Relaxed surfaces of Pt4Br7F9 (P1)

Miller indices refer to the conventional cell with roughly a = 5.8 Å, b = 11.9 Å, c = 6.0 Å, alpha = 86.9°, beta = 103.7°, gamma = 79.9°. A slab's termination, or an adsorbate's site, needn't be the most stable one. Unless it was free, the lattice is the bulk crystal's, which may come from another functional.

A (100) slab (14 Br, 18 F and 8 Pt atoms), relaxed in r2SCAN+rVV10 with the first 16 atoms held:
40
Lattice="6.0413 0 0 0.646 11.9125 0 0 0 24.3879" pbc="T T F"
Pt 6.343 10.373 9.938
Pt 3.031 7.805 9.981
F 4.752 11.308 10.498
F 1.345 7.107 10.704
Br 1.062 0.339 10.814
Br 4.122 5.844 10.899
F 3.396 8.829 11.61
F 6.398 9.581 11.728
F 4.94 3.698 12.66
F 1.836 4.607 12.767
Br 4.248 0.703 13.33
Br 1.135 7.546 13.502
F 0.918 2.099 13.582
F 3.913 6.215 13.724
Pt 5.273 2.748 14.346
Pt 2.217 5.526 14.451
F 0.241 2.691 7.208
F 3.191 3.595 7.248
Br 6.258 11.615 7.817
Br 2.488 6.507 7.963
F 2.254 1.119 8.103
F 5.224 5.153 8.143
Pt 0.581 1.738 8.833
Pt 3.574 4.484 8.9
Br 5.079 8.543 8.872
F 1.996 9.454 9.27
Br 4.483 2.398 9.829
Br 1.477 3.749 9.95
Br 3.666 9.61 14.377
F 0.62 10.446 14.81
Br 3.149 3.417 15.38
Br 6.153 4.796 15.437
Pt 1.64 8.834 15.542
Pt 4.967 11.383 15.458
F 2.762 0.413 16.009
Br 5.742 1.332 16.316
F 6.057 8.111 16.295
Br 2.774 6.904 16.426
F 1.982 9.818 17.154
F 5.046 10.533 17.167

A (100) slab (21 Br, 27 F and 12 Pt atoms), relaxed in r2SCAN+rVV10 with the first 24 atoms held:
60
Lattice="6.0413 0 0 0.646 11.9125 0 0 0 29.9376" pbc="T T F"
F 3.396 8.829 11.61
F 6.398 9.581 11.728
F 4.94 3.698 12.66
F 1.836 4.607 12.767
Br 4.248 0.703 13.33
Br 1.135 7.546 13.502
F 0.918 2.099 13.582
F 3.913 6.215 13.724
Pt 5.273 2.748 14.346
Br 3.689 9.596 14.38
Pt 2.217 5.526 14.451
F 0.631 10.518 14.801
Br 3.141 3.407 15.38
Br 6.168 4.773 15.5
Pt 1.651 8.847 15.531
Pt 4.962 11.414 15.487
F 2.725 0.437 16.047
F 6.005 8.148 16.254
Br 5.722 1.381 16.363
Br 2.741 6.886 16.448
F 2.015 9.871 17.159
F 5.017 10.623 17.278
F 3.559 4.74 18.209
F 0.456 5.649 18.316
F 0.311 2.702 7.264
F 3.212 3.589 7.269
Br 6.286 11.651 7.858
Br 2.505 6.525 7.971
F 5.242 5.164 8.136
F 2.296 1.112 8.195
Pt 0.616 1.752 8.895
Pt 3.597 4.502 8.907
Br 5.093 8.583 8.883
F 2.014 9.488 9.298
Br 4.513 2.429 9.858
Br 1.517 3.766 9.994
Pt 3.044 7.83 9.993
Pt 6.36 10.405 9.975
F 4.783 11.317 10.537
F 1.379 7.151 10.707
Br 1.037 0.332 10.895
Br 4.141 5.882 10.887
Br 2.875 1.781 18.817
Br 5.793 8.561 19.029
F 5.55 3.171 19.097
F 2.509 7.222 19.26
Pt 3.88 3.776 19.864
Br 2.247 10.668 19.862
Pt 0.83 6.562 19.975
F 5.251 11.474 20.293
Pt 2.918 0.512 20.941
Br 1.759 4.449 20.911
Br 4.766 5.823 20.972
Pt 6.281 9.879 21.05
F 1.366 1.465 21.489
Br 4.353 2.348 21.823
F 4.662 9.148 21.809
Br 1.386 7.959 21.945
F 3.621 11.556 22.64
F 6.607 10.886 22.65
